Relaxed structures: C2/m BaBiO3(111) on Cmcm NaAlF4(010)

1 cell of BaBiO3(111) on 3 of NaAlF4(010), with [1-10] along [10-1]; the film is strained by +3.9% and +1.7% in the plane and −2.6% along its normal. The learned potential PET-MAD placed the film on the substrate, for up to three pairs of terminations. DFT then relaxed up to 6 Å on each side of the interface, with the rest of the substrate held and the rest of the film rigid, and the same atoms of each slab alone.

The interface (18 Al, 16 Ba, 16 Bi, 72 F, 18 Na and 48 O atoms), relaxed in r2SCAN+rVV10:
188
Lattice="3.6063 5.2148 0 -7.2127 5.2148 0 0 0 60.48" pbc="T T F"
F -0.001 0.036 7.899
F -0.001 2.583 7.909
Na -5.412 3.917 7.891
Na -1.806 3.917 7.891
Na 1.801 3.917 7.891
F -3.608 5.251 7.899
F -0.002 5.251 7.899
F -3.607 7.798 7.909
F -0.001 7.798 7.909
Al 0 1.304 9.114
Al -3.607 6.519 9.114
Al 0 6.519 9.114
F -5.41 6.516 9.209
F -1.804 6.516 9.209
F 1.802 6.516 9.209
F -0.002 2.602 10.421
F -3.607 5.211 10.412
F 0 5.211 10.412
F -3.609 7.816 10.421
F -0.002 7.816 10.421
F -3.607 10.426 10.412
F -5.409 3.912 11.623
F -1.803 3.912 11.623
F 1.803 3.912 11.623
Al -3.606 3.911 11.688
Al 0.001 3.911 11.688
Al -3.606 9.126 11.688
F -3.606 2.666 12.951
F 0 2.666 12.951
F -3.606 5.156 12.951
F 0 5.156 12.951
F -3.606 7.881 12.951
F -3.606 10.371 12.951
Na -1.803 1.304 13.304
Na -5.41 6.519 13.304
Na -1.803 6.519 13.304
Na -3.606 3.911 14.919
Na 0 3.911 14.919
Na -3.606 9.126 14.919
F -1.803 2.549 15.273
F -5.41 5.274 15.273
F -1.803 5.273 15.273
F 1.803 5.273 15.273
F -5.41 7.764 15.273
F -1.803 7.764 15.273
Al -1.803 1.304 16.536
Al -5.41 6.519 16.536
Al -1.803 6.519 16.536
F 0 1.304 16.6
F -3.606 6.518 16.6
F 0 6.518 16.6
F -1.803 2.607 17.803
F 1.803 2.607 17.803
F -5.41 5.215 17.803
F -1.803 5.215 17.803
F 1.803 5.215 17.803
F -1.803 7.822 17.803
F -3.606 3.911 19.006
F 0 3.911 19.006
F -3.606 9.126 19.006
Al -5.41 3.911 19.07
Al -1.803 3.911 19.07
Al 1.803 3.911 19.07
F -1.803 2.666 20.333
F 1.803 2.666 20.333
F -5.41 5.156 20.333
F -1.803 5.156 20.333
F 1.803 5.156 20.333
F -1.803 7.881 20.333
Na 0 1.304 20.687
Na -3.606 6.518 20.687
Na 0 6.518 20.687
Na -5.41 3.911 22.302
Na -1.803 3.911 22.302
Na 1.803 3.911 22.302
F 0 0.059 22.655
F 0 2.549 22.655
F -3.606 5.273 22.655
F 0 5.273 22.655
F -3.606 7.764 22.655
F 0 7.764 22.655
Al 0.01 1.313 23.916
F -5.409 6.51 23.943
Al -3.616 6.514 23.919
Al 0 6.521 23.916
F 1.812 6.464 24.002
F -1.811 6.571 24.003
F -3.512 2.608 25.18
F 0 2.659 25.169
F -3.602 5.22 25.233
F -7.129 5.251 25.203
F -0.091 5.255 25.217
F -3.703 7.842 25.15
F -1.807 8.92 26.319
F 1.809 4.136 26.35
Al -3.602 9.123 26.428
Al -3.625 3.854 26.512
F -1.809 3.912 26.495
Al 0.011 3.95 26.497
Na -1.705 1.246 27.587
F 0.13 2.643 27.649
Na -1.924 6.481 27.609
F -3.772 7.883 27.646
F -7.028 5.093 27.712
F 0.001 7.786 27.724
F -3.751 5.083 27.753
F -0.018 5.164 27.773
Na -5.394 6.513 28.101
O -1.246 1.112 29.767
O -2.376 6.774 29.771
Ba -3.72 9.238 30.404
O -5.244 6.692 30.479
Bi -0.169 2.65 30.569
Ba 0.028 6.74 30.716
Bi -3.52 5.474 30.798
O -2.026 3.957 30.921
O -4.817 3.992 31.538
O 1.145 4.526 31.955
O -0.528 1.808 32.512
O -2.939 6.329 32.587
Bi 1.906 5.489 33.609
Bi -1.796 8.103 33.622
O -3.718 9.214 33.634
Ba -1.726 4.136 33.688
Ba -5.366 6.905 33.685
O 0.329 6.932 33.698
O 0.747 4.167 34.843
O -4.507 4.635 34.931
O -0.743 1.126 35.311
O -2.395 6.816 35.402
O -2.007 3.933 36.476
Bi 0.086 2.859 36.619
Bi -3.522 5.468 36.619
Ba 0.099 6.797 36.607
Ba -3.538 9.353 36.633
O -5.041 7.001 36.76
O -4.65 4.13 37.84
O 0.915 4.597 37.928
O -2.533 6.303 38.309
O -0.579 1.564 38.399
O -3.797 9.111 39.473
Ba -1.722 4.101 39.631
Bi 1.901 5.43 39.617
Ba -5.298 6.76 39.605
Bi -1.705 8.037 39.616
O 0.382 6.963 39.758
O 0.772 4.093 40.837
O -4.482 4.56 40.926
O -0.717 1.051 41.306
O -2.369 6.742 41.396
O -1.982 3.859 42.471
Bi 0.111 2.785 42.614
Bi -3.496 5.393 42.614
Ba 0.125 6.723 42.602
Ba -3.512 9.278 42.628
O -5.015 6.926 42.755
O -4.625 4.056 43.835
O 0.94 4.523 43.923
O -2.508 6.229 44.303
O -0.554 1.49 44.394
O -3.772 9.036 45.468
Ba -1.696 4.027 45.626
Bi 1.926 5.356 45.611
Ba -5.272 6.686 45.599
Bi -1.679 7.962 45.611
O 0.407 6.889 45.752
O 0.798 4.018 46.832
O -4.456 4.486 46.921
O -0.692 0.977 47.301
O -2.344 6.667 47.391
O -1.918 3.849 48.491
Bi 0.163 2.73 48.6
Bi -3.472 5.322 48.615
Ba 0.094 6.705 48.586
Ba -3.433 9.16 48.553
O -5.053 6.795 48.697
O -4.616 3.799 49.727
O 1.246 4.527 49.661
O -2.616 6.204 50.261
O -0.408 1.674 50.699
Bi 1.942 5.338 51.427
O -3.535 9.291 51.404
O 0.461 6.875 51.461
Ba -1.587 4.109 51.617
Ba -5.036 6.845 51.614
Bi -1.439 8.292 51.708
O -4.011 4.62 52.53
O 0.945 4.019 52.591

The strained slab of C2/m BaBiO3(111) alone (16 Ba, 16 Bi and 48 O atoms), relaxed in r2SCAN+rVV10:
80
Lattice="3.6063 5.2148 0 -7.2127 5.2148 0 0 0 36" pbc="T T F"
O -2.546 6.777 6.52
O -1.192 0.967 6.598
Bi -0.153 2.517 7.404
Ba -0.016 6.689 7.529
Ba -3.771 9.178 7.524
O -2.034 3.949 7.698
Bi -3.536 5.469 7.685
O -5.266 6.739 7.76
O -4.786 3.925 8.402
O 1.022 4.587 8.861
O -0.587 1.799 9.376
O -2.819 6.308 9.439
O -3.745 9.228 10.417
Ba -1.696 4.108 10.527
Bi 1.876 5.489 10.501
Bi -1.763 8.072 10.522
Ba -5.373 6.873 10.556
O 0.311 6.96 10.617
O 0.746 4.157 11.728
O -4.508 4.625 11.816
O -0.744 1.116 12.197
O -2.396 6.806 12.287
O -2.008 3.923 13.361
Bi 0.085 2.849 13.505
Bi -3.522 5.458 13.505
Ba 0.098 6.787 13.493
Ba -3.539 9.343 13.519
O -5.042 6.991 13.646
O -4.651 4.12 14.726
O 0.914 4.587 14.814
O -2.534 6.293 15.194
O -0.58 1.554 15.285
O -3.798 9.101 16.359
Ba -1.723 4.091 16.516
Bi 1.9 5.42 16.502
Ba -5.298 6.75 16.49
Bi -1.706 8.027 16.502
O 0.381 6.953 16.643
O 0.771 4.083 17.723
O -4.483 4.55 17.811
O -0.718 1.041 18.192
O -2.37 6.732 18.282
O -1.982 3.849 19.356
Bi 0.11 2.775 19.499
Bi -3.497 5.383 19.499
Ba 0.124 6.713 19.488
Ba -3.513 9.268 19.514
O -5.016 6.916 19.641
O -4.625 4.045 20.72
O 0.94 4.513 20.809
O -2.508 6.219 21.189
O -0.554 1.48 21.279
O -3.773 9.026 22.354
Ba -1.697 4.016 22.511
Bi 1.925 5.346 22.497
Ba -5.273 6.676 22.485
Bi -1.68 7.952 22.497
O 0.406 6.879 22.638
O 0.797 4.008 23.718
O -4.457 4.476 23.806
O -0.693 0.967 24.186
O -2.345 6.657 24.277
O -1.919 3.839 25.376
Ba -3.433 9.15 25.439
Bi 0.162 2.72 25.486
Bi -3.473 5.312 25.5
Ba 0.093 6.695 25.472
O -5.054 6.785 25.582
O 1.245 4.517 26.546
O -4.617 3.789 26.612
O -2.617 6.194 27.146
O -0.409 1.664 27.584
Bi 1.941 5.328 28.312
O 0.46 6.865 28.346
O -3.536 9.281 28.29
Ba -1.588 4.098 28.503
Ba -5.037 6.835 28.499
Bi -1.44 8.282 28.593
O -4.012 4.61 29.416
O 0.944 4.009 29.477

The interface (18 Al, 16 Ba, 16 Bi, 72 F, 18 Na and 48 O atoms), relaxed in r2SCAN+rVV10:
188
Lattice="3.6063 5.2148 0 -7.2127 5.2148 0 0 0 60.48" pbc="T T F"
F -0.001 0.036 7.679
F -0.001 2.583 7.69
Na -5.412 3.917 7.671
Na -1.806 3.917 7.671
Na 1.801 3.917 7.671
F -3.608 5.251 7.679
F -0.002 5.251 7.679
F -3.607 7.798 7.69
F -0.001 7.798 7.69
Al 0 1.304 8.894
Al -3.607 6.519 8.894
Al 0 6.519 8.894
F -5.41 6.516 8.989
F -1.804 6.516 8.989
F 1.802 6.516 8.989
F -0.002 2.602 10.201
F -3.607 5.211 10.193
F 0 5.211 10.193
F -3.609 7.816 10.201
F -0.002 7.816 10.201
F -3.607 10.426 10.193
F -5.409 3.912 11.403
F -1.803 3.912 11.403
F 1.803 3.912 11.403
Al -3.606 3.911 11.468
Al 0.001 3.911 11.468
Al -3.606 9.126 11.468
F -3.606 2.666 12.731
F 0 2.666 12.731
F -3.606 5.156 12.731
F 0 5.156 12.731
F -3.606 7.881 12.731
F -3.606 10.371 12.731
Na -1.803 1.304 13.085
Na -5.41 6.519 13.085
Na -1.803 6.519 13.085
Na -3.606 3.911 14.699
Na 0 3.911 14.699
Na -3.606 9.126 14.699
F -1.803 2.549 15.053
F -5.41 5.274 15.053
F -1.803 5.273 15.053
F 1.803 5.273 15.053
F -5.41 7.764 15.053
F -1.803 7.764 15.053
Al -1.803 1.304 16.317
Al -5.41 6.519 16.317
Al -1.803 6.519 16.317
F 0 1.304 16.38
F -3.606 6.518 16.38
F 0 6.518 16.38
F -1.803 2.607 17.583
F 1.803 2.607 17.583
F -5.41 5.215 17.583
F -1.803 5.215 17.583
F 1.803 5.215 17.583
F -1.803 7.822 17.583
Al -5.41 3.911 18.85
F -3.606 3.911 18.786
Al -1.803 3.911 18.85
F 0 3.911 18.786
Al 1.803 3.911 18.85
F -3.606 9.126 18.786
F -1.803 2.666 20.114
F 1.803 2.666 20.114
F -5.41 5.156 20.114
F -1.803 5.156 20.114
F 1.803 5.156 20.114
F -1.803 7.881 20.114
Na 0 1.304 20.467
Na -3.606 6.518 20.467
Na 0 6.518 20.467
Na -5.41 3.911 22.082
Na -1.803 3.911 22.082
Na 1.803 3.911 22.082
F 0 0.059 22.436
F 0 2.549 22.436
F -3.606 5.273 22.436
F 0 5.273 22.436
F -3.606 7.764 22.436
F 0 7.764 22.436
Al -0.012 1.301 23.695
Al -3.587 6.521 23.697
Al -0.007 6.51 23.704
F -1.799 6.553 23.73
F -1.812 1.328 23.761
F -5.403 6.475 23.814
F -0.032 5.115 24.879
F 0.025 2.557 25.016
F -3.497 5.222 24.981
F 3.529 5.224 24.965
F -3.616 7.815 24.98
F -0.007 7.791 25.006
F -5.41 4.087 26.032
F 1.828 3.874 26.194
F -1.82 3.768 26.279
Al -3.625 3.926 26.267
Al -0.001 3.914 26.283
Al -3.58 9.147 26.279
Na -5.355 6.573 26.874
F 0.009 5.286 27.303
Na -1.855 1.406 27.397
F 0.11 2.658 27.526
F -7.156 5.213 27.485
F -3.625 5.21 27.516
F -3.504 7.869 27.475
F -0.254 7.977 27.526
Na -1.713 6.404 28.138
O 1.183 6.798 29.496
O -1.086 4.338 29.72
Ba -3.533 4.071 30.239
Ba -0.143 2.079 30.591
O -1.574 7.105 30.62
Bi -3.636 8.382 30.625
Bi 0.04 5.687 30.714
O 1.689 4.313 31.063
O -4.587 6.7 31.417
O -2.552 2.341 32.005
O -2.806 9.336 32.316
O -0.59 4.921 32.602
O -0.068 1.883 33.452
Bi -5.302 5.826 33.513
Bi -1.705 3.284 33.64
Ba -1.714 7.183 33.62
Ba 1.911 4.656 33.709
O -3.282 4.721 33.785
O 0.785 7.141 34.826
O -4.469 7.608 34.914
O -0.704 4.099 35.295
O -5.963 4.575 35.385
O -1.969 6.907 36.459
Ba 0.107 1.897 36.617
Ba -3.469 4.556 36.591
Bi 0.124 5.833 36.602
Bi -3.483 8.441 36.602
O 2.21 4.76 36.744
O -4.612 7.104 37.823
O -2.653 2.356 37.912
O -2.495 9.277 38.292
O -0.541 4.538 38.382
O -0.153 1.655 39.457
Bi -1.667 3.189 39.6
Ba 1.953 4.519 39.588
Bi -5.273 5.796 39.6
Ba -1.684 7.075 39.614
O -3.187 4.722 39.741
O 0.81 7.066 40.821
O -4.444 7.534 40.909
O -0.679 4.025 41.29
O -5.938 4.501 41.38
O -1.943 6.833 42.454
Ba 0.132 1.823 42.611
Ba -3.444 4.482 42.585
Bi 0.149 5.758 42.597
Bi -3.458 8.367 42.597
O 2.235 4.685 42.738
O -4.587 7.029 43.818
O -2.628 2.282 43.907
O -2.47 9.203 44.287
O -0.515 4.464 44.377
O -0.127 1.581 45.451
Bi -1.642 3.115 45.595
Ba 1.979 4.445 45.583
Bi -5.247 5.721 45.594
Ba -1.658 7 45.609
O -3.161 4.648 45.736
O 0.836 6.992 46.816
O -4.418 7.46 46.904
O -0.654 3.951 47.284
O -5.912 4.426 47.375
O -1.873 6.82 48.459
Ba 0.18 1.683 48.563
Ba -3.452 4.406 48.585
Bi -3.433 8.274 48.557
O 2.203 4.531 48.697
Bi 0.202 5.695 48.656
O -4.589 6.78 49.688
O -2.329 2.265 49.894
O -2.535 9.174 50.177
O -0.318 4.724 50.76
O 0.213 1.609 51.29
O -3.255 4.75 51.305
Bi -1.533 3.238 51.568
Ba 2.433 4.436 51.633
Bi -5.084 5.875 51.625
Ba -1.727 7.292 51.721
O -4.128 7.368 52.576
O -5.913 4.471 52.799

The strained slab of C2/m BaBiO3(111) alone (16 Ba, 16 Bi and 48 O atoms), relaxed in r2SCAN+rVV10:
80
Lattice="3.6063 5.2148 0 -7.2127 5.2148 0 0 0 38.4" pbc="T T F"
O 0.816 7.12 7.491
O -0.956 4.235 7.733
Ba -3.342 4.313 8.624
Ba -0.302 1.943 8.695
Bi 0.004 5.728 8.677
Bi -3.547 8.351 8.737
O 1.911 4.761 9.016
O -1.836 6.853 9.005
O -4.761 6.878 9.548
O -2.556 2.365 10.125
O -2.754 9.338 10.403
O -0.526 4.788 10.595
O -0.077 1.832 11.597
Bi -1.668 3.297 11.746
Ba 1.925 4.672 11.733
Bi -5.308 5.872 11.651
Ba -1.655 7.158 11.72
O -3.237 4.751 11.821
O 0.809 7.161 12.926
O -4.445 7.629 13.015
O -0.68 4.12 13.395
O -5.939 4.596 13.485
O -1.945 6.927 14.559
Ba 0.131 1.917 14.717
Ba -3.445 4.577 14.691
Bi 0.148 5.853 14.703
Bi -3.459 8.462 14.703
O 2.234 4.78 14.844
O -4.588 7.124 15.924
O -2.629 2.377 16.012
O -2.471 9.297 16.392
O -0.517 4.558 16.483
O -0.129 1.675 17.557
Bi -1.643 3.21 17.7
Ba 1.978 4.539 17.688
Bi -5.249 5.816 17.7
Ba -1.66 7.095 17.715
O -3.163 4.743 17.841
O 0.835 7.087 18.921
O -4.419 7.554 19.009
O -0.655 4.045 19.39
O -5.913 4.521 19.48
O -1.919 6.853 20.554
Ba 0.156 1.843 20.712
Ba -3.419 4.502 20.686
Bi 0.174 5.779 20.697
Bi -3.434 8.387 20.698
O 2.26 4.705 20.839
O -4.562 7.05 21.919
O -2.603 2.302 22.007
O -2.445 9.223 22.387
O -0.491 4.484 22.478
O -0.103 1.601 23.552
Bi -1.618 3.135 23.695
Ba 2.003 4.465 23.683
Bi -5.223 5.742 23.695
Ba -1.634 7.021 23.709
O -3.137 4.668 23.836
O 0.86 7.012 24.916
O -4.394 7.48 25.004
O -0.629 3.971 25.385
O -5.888 4.447 25.475
O -1.849 6.84 26.559
Ba 0.205 1.703 26.663
Ba -3.428 4.427 26.685
Bi -3.409 8.294 26.657
O 2.227 4.551 26.798
Bi 0.226 5.715 26.756
O -4.565 6.801 27.789
O -2.305 2.285 27.994
O -2.511 9.194 28.278
O -0.294 4.745 28.861
O 0.237 1.629 29.391
O -3.231 4.77 29.405
Bi -1.509 3.259 29.669
Ba 2.458 4.456 29.734
Bi -5.06 5.896 29.725
Ba -1.703 7.313 29.821
O -4.104 7.389 30.676
O -5.889 4.491 30.9
